Relaxed structures from a DFT study of the aqueous cleavage of the Si-O bond of SiH2(OH)-OSiH3 (a cluster model of hydrogen silsesquioxane) by F⁻; 3 further explicit waters

They can include metastable forms and fragments. Learned potentials proposed many of the starting structures.

The reactants' complex (1 F, 12 H, 5 O and 2 Si atoms, charge -1, singlet), relaxed in B3LYP-D4 in a continuum of water:
20
pbc="F F F"
O -0.831 -0.446 2.083
Si 0.286 -1.456 1.465
O 0.141 -1.608 -0.179
Si -0.894 -2.233 -1.311
F -0.756 1.97 1.455
O -1.06 1.817 -1.118
O 1.866 2.194 1.022
O 1.458 0.728 -1.424
H -0.806 0.546 1.842
H 1.665 -0.975 1.689
H 0.058 -2.781 2.082
H -1.133 -3.669 -1.027
H -0.255 -2.074 -2.635
H -2.184 -1.504 -1.279
H -1.205 2.709 -1.468
H -0.996 1.929 -0.127
H 1.907 1.69 0.183
H 0.904 2.158 1.249
H 0.571 1.163 -1.428
H 1.263 -0.159 -1.073

The products' complex (1 F, 12 H, 5 O and 2 Si atoms, charge -1, singlet), relaxed in B3LYP-D4 in a continuum of water:
20
pbc="F F F"
O 0.484 0.976 -0.342
Si 1.873 1.746 -0.364
O 0.19 -1.564 -0.337
Si 0.997 -2.402 0.829
F 2.413 2.022 1.166
O -1.215 0.824 1.805
O -2.578 -0.924 -0.212
O -1.837 1.434 -1.574
H 0.337 -0.549 -0.359
H 2.979 0.972 -0.986
H 1.793 3.107 -0.956
H 2.381 -1.883 0.992
H 0.311 -2.317 2.146
H 1.047 -3.825 0.412
H -1.849 0.217 1.379
H -0.543 0.957 1.092
H -2.465 -0.11 -0.753
H -1.683 -1.324 -0.242
H -1.707 1.313 -2.526
H -0.929 1.328 -1.171

An intermediate (1 F, 12 H, 5 O and 2 Si atoms, charge -1, singlet), relaxed in B3LYP-D4 in a continuum of water:
20
pbc="F F F"
O -0.352 1.501 1.243
Si 1.164 0.734 1.364
O 1.009 0.139 -0.321
Si 0.973 0.92 -1.756
F 1.307 1.289 3.04
O -2.187 -2.299 -0.225
O 0.604 -2.529 -0.481
O -2.514 0.477 -0.04
H -0.607 1.96 2.057
H 2.373 1.535 1.024
H 1.239 -0.668 1.85
H 1.856 2.119 -1.738
H -0.399 1.373 -2.113
H 1.442 -0.001 -2.823
H -2.3 -1.323 -0.161
H -1.216 -2.426 -0.305
H 1.003 -2.935 0.302
H 0.799 -1.559 -0.392
H -1.715 0.851 0.411
H -2.479 0.842 -0.937
